Relaxed structures from a DFT study of CH3N(CH3)CH2CHN(CH3)CH3 adsorbed on Ni-terminated δ-Ni2Si(100) (axes b < a < c)

They can include metastable forms and reference structures, such as a clean host or a free molecule. Learned potentials proposed many of the starting structures, and made any amorphous part.

A slab (C6H15N2Ni48Si24), relaxed in rev-vdW-DF2 with the first 32 atoms held:
95
Lattice="10.2355 0 0 -0.551 10.2207 0 0 0 22.5" pbc="T T F"
Ni 0.311 1.679 6
Ni 7.85 4.234 6
Ni 5.154 6.789 6
Ni 2.457 9.344 6
Ni 4.737 0.949 6.646
Ni 2.041 3.504 6.646
Ni 9.58 6.059 6.646
Ni 6.883 8.614 6.646
Si 9.008 0.055 6.872
Si 6.311 2.61 6.872
Si 3.615 5.165 6.872
Si 0.918 7.72 6.872
Si 2.542 1.332 7.232
Si -0.155 3.887 7.232
Si 7.384 6.443 7.232
Si 4.687 8.998 7.232
Ni 8.507 2.226 7.459
Ni 5.81 4.782 7.459
Ni 3.114 7.337 7.459
Ni 0.417 9.892 7.459
Ni 6.777 0.401 8.104
Ni 4.081 2.956 8.104
Ni 1.384 5.511 8.104
Ni 8.923 8.067 8.104
Ni 0.762 2.154 8.508
Ni 8.3 4.709 8.508
Ni 5.604 7.264 8.508
Ni 2.907 9.819 8.508
Ni 9.268 0.329 9.154
Ni 6.571 2.884 9.154
Ni 3.874 5.439 9.154
Ni 1.178 7.994 9.154
Si 4.995 1.222 9.298
Si 2.291 3.782 9.337
Si 7.149 8.882 9.34
Si 9.838 6.331 9.354
Si 8.732 2.466 9.778
Si 6.037 5.022 9.778
Si 3.337 7.578 9.791
Si 0.645 10.132 9.787
Ni 2.781 1.58 9.909
Ni 0.074 4.135 9.94
Ni 7.619 6.69 9.941
Ni 4.925 9.247 9.89
Ni 1.803 5.959 10.533
Ni 9.356 8.507 10.528
Ni 7.204 0.817 10.595
Ni 4.476 3.404 10.576
Ni 0.349 1.717 11.039
Ni 7.893 4.287 11.037
Ni 5.191 6.837 11.031
Ni 2.485 9.379 11.06
Ni 4.737 0.932 11.52
Ni 2.021 3.473 11.568
Ni 9.572 6.047 11.588
Ni 6.842 8.612 11.576
Si 6.264 2.584 12.077
Si 2.541 1.319 12.208
Ni 8.493 2.207 12.205
Ni 5.79 4.789 12.211
Si 3.541 5.078 12.223
Ni 3.087 7.294 12.243
Si 4.643 8.971 12.18
Ni 0.388 9.873 12.246
Si 8.38 10.206 12.174
Si -0.164 3.874 12.277
Si 7.379 6.445 12.275
Si 0.859 7.655 12.333
Ni 1.356 5.466 12.9
Ni 8.891 8.045 12.887
Ni 6.619 0.414 13.045
Ni 4.084 2.915 12.97
C 5.801 0.754 14.785
H 4.971 0.066 14.975
N 7.062 0.121 14.983
N 4.293 2.755 15.007
H 6.376 2.829 15
H 5.643 8.419 15.017
H 8.266 1.864 15.075
H 7.418 8.448 15.144
H 3.107 0.99 15.156
H 5.106 4.704 15.183
H 9.115 0.328 15.324
H 3.333 4.613 15.334
C 5.598 2.137 15.356
H 2.231 2.518 15.365
C 8.191 0.878 15.547
C 6.491 8.951 15.463
C 3.167 1.992 15.596
C 4.277 4.117 15.6
H 5.668 2.088 16.47
H 8.075 0.978 16.643
H 6.415 8.937 16.566
H 3.289 1.914 16.695
H 4.368 4.058 16.702

A slab (C6H15N2Ni48Si24), relaxed in rev-vdW-DF2 with the first 32 atoms held:
95
Lattice="10.2355 0 0 -0.551 10.2207 0 0 0 22.5" pbc="T T F"
Ni 0.311 1.679 6
Ni 7.85 4.234 6
Ni 5.154 6.789 6
Ni 2.457 9.344 6
Ni 4.737 0.949 6.646
Ni 2.041 3.504 6.646
Ni 9.58 6.059 6.646
Ni 6.883 8.614 6.646
Si 9.008 0.055 6.872
Si 6.311 2.61 6.872
Si 3.615 5.165 6.872
Si 0.918 7.72 6.872
Si 2.542 1.332 7.232
Si -0.155 3.887 7.232
Si 7.384 6.443 7.232
Si 4.687 8.998 7.232
Ni 8.507 2.226 7.459
Ni 5.81 4.782 7.459
Ni 3.114 7.337 7.459
Ni 0.417 9.892 7.459
Ni 6.777 0.401 8.104
Ni 4.081 2.956 8.104
Ni 1.384 5.511 8.104
Ni 8.923 8.067 8.104
Ni 0.762 2.154 8.508
Ni 8.3 4.709 8.508
Ni 5.604 7.264 8.508
Ni 2.907 9.819 8.508
Ni 9.268 0.329 9.154
Ni 6.571 2.884 9.154
Ni 3.874 5.439 9.154
Ni 1.178 7.994 9.154
Si 4.997 1.223 9.3
Si 2.293 3.784 9.338
Si 7.15 8.881 9.337
Si 9.837 6.331 9.356
Si 8.733 2.464 9.783
Si 6.037 5.018 9.78
Si 3.341 7.58 9.781
Si 0.641 10.129 9.793
Ni 2.776 1.584 9.886
Ni 0.081 4.133 9.948
Ni 7.618 6.685 9.938
Ni 4.925 9.249 9.901
Ni 1.8 5.971 10.527
Ni 9.348 8.505 10.534
Ni 7.198 0.817 10.58
Ni 4.484 3.396 10.591
Ni 0.356 1.724 11.044
Ni 7.896 4.282 11.041
Ni 5.188 6.834 11.038
Ni 2.485 9.376 11.047
Ni 4.71 0.939 11.519
Ni 2.055 3.465 11.577
Ni 9.566 6.045 11.592
Ni 6.862 8.597 11.565
Si 6.258 2.545 12.12
Si 3.562 5.11 12.133
Si 2.524 1.286 12.175
Ni 8.498 2.21 12.211
Ni 5.796 4.767 12.21
Ni 3.088 7.321 12.238
Si 4.673 8.994 12.198
Ni 0.374 9.863 12.241
Si -0.151 3.875 12.281
Si 7.371 6.436 12.275
Si 0.848 7.655 12.329
Si 8.372 10.203 12.273
Ni 1.37 5.475 12.883
Ni 8.879 8.036 12.907
Ni 6.725 0.39 12.97
Ni 4.074 2.866 13.05
H 4.322 0.357 14.845
C 4.854 2.457 14.796
N 6.403 0.484 14.986
H 2.408 1.308 15.041
N 3.586 3.076 14.988
H 5.667 3.143 15.055
H 4.447 4.998 15.118
H 5.089 8.73 15.121
H 7.553 2.271 15.171
H 1.52 2.834 15.218
C 5.058 1.043 15.291
H 2.672 4.954 15.263
H 6.859 8.866 15.271
H 8.43 0.765 15.48
C 2.441 2.304 15.496
C 3.604 4.439 15.544
C 5.903 9.331 15.548
C 7.474 1.281 15.634
H 4.924 1.019 16.399
H 2.502 2.217 16.597
H 3.69 4.392 16.645
H 7.276 1.379 16.721
H 5.804 9.363 16.651

A slab (C6H15N2Ni48Si24), relaxed in rev-vdW-DF2 with the first 32 atoms held:
95
Lattice="10.2355 0 0 -0.551 10.2207 0 0 0 22.5" pbc="T T F"
Ni 0.311 1.679 6
Ni 7.85 4.234 6
Ni 5.154 6.789 6
Ni 2.457 9.344 6
Ni 4.737 0.949 6.646
Ni 2.041 3.504 6.646
Ni 9.58 6.059 6.646
Ni 6.883 8.614 6.646
Si 9.008 0.055 6.872
Si 6.311 2.61 6.872
Si 3.615 5.165 6.872
Si 0.918 7.72 6.872
Si 2.542 1.332 7.232
Si -0.155 3.887 7.232
Si 7.384 6.443 7.232
Si 4.687 8.998 7.232
Ni 8.507 2.226 7.459
Ni 5.81 4.782 7.459
Ni 3.114 7.337 7.459
Ni 0.417 9.892 7.459
Ni 6.777 0.401 8.104
Ni 4.081 2.956 8.104
Ni 1.384 5.511 8.104
Ni 8.923 8.067 8.104
Ni 0.762 2.154 8.508
Ni 8.3 4.709 8.508
Ni 5.604 7.264 8.508
Ni 2.907 9.819 8.508
Ni 9.268 0.329 9.154
Ni 6.571 2.884 9.154
Ni 3.874 5.439 9.154
Ni 1.178 7.994 9.154
Si 4.987 1.223 9.324
Si 9.838 6.332 9.34
Si 7.141 8.885 9.338
Si 2.301 3.771 9.351
Si 8.757 2.461 9.784
Si 6.043 5.03 9.779
Si 3.328 7.596 9.791
Si 0.656 10.145 9.75
Ni 0.083 4.132 9.928
Ni 7.628 6.699 9.926
Ni 4.915 9.246 9.92
Ni 2.778 1.58 9.958
Ni 7.18 0.847 10.511
Ni 1.809 5.939 10.521
Ni 4.488 3.396 10.568
Ni 9.405 8.565 10.578
Ni 7.894 4.258 11.027
Ni 5.16 6.834 11.029
Ni 0.396 1.643 11.079
Ni 2.409 9.425 11.083
Ni 4.712 0.947 11.558
Ni 2.03 3.459 11.595
Ni 9.546 6.014 11.566
Ni 6.822 8.567 11.559
Si 8.368 10.174 12.125
Ni 8.505 2.18 12.187
Si 6.282 2.554 12.178
Ni 5.799 4.777 12.179
Si 3.548 5.128 12.191
Ni 3.062 7.335 12.213
Si 0.825 7.638 12.182
Si -0.153 3.849 12.261
Si 7.351 6.406 12.257
Si 4.632 9.007 12.258
Si 2.56 1.328 12.361
Ni 0.324 9.815 12.521
Ni 6.75 0.359 12.851
Ni 4.146 3.014 12.945
Ni 1.344 5.48 12.873
Ni 8.823 7.976 12.886
C 2.453 0.885 14.285
H 3.295 0.185 14.405
N 1.213 0.077 14.508
H 10.119 1.734 14.457
H 1.724 8.517 14.938
H 5.121 0.995 15.009
H 1.843 2.83 15.01
N 3.928 2.761 14.959
H 9.431 0.222 15.084
C 0.093 0.854 15.08
C 2.629 2.085 15.21
H 3.098 4.69 15.242
H 5.984 2.506 15.363
H 4.867 4.594 15.44
H 0.014 8.522 15.45
C 0.927 9.132 15.379
C 5.044 1.964 15.522
C 3.919 4.079 15.641
H 0.318 1.168 16.116
H 2.577 1.804 16.285
H 1.226 9.465 16.392
H 4.888 1.802 16.607
H 3.791 3.945 16.733
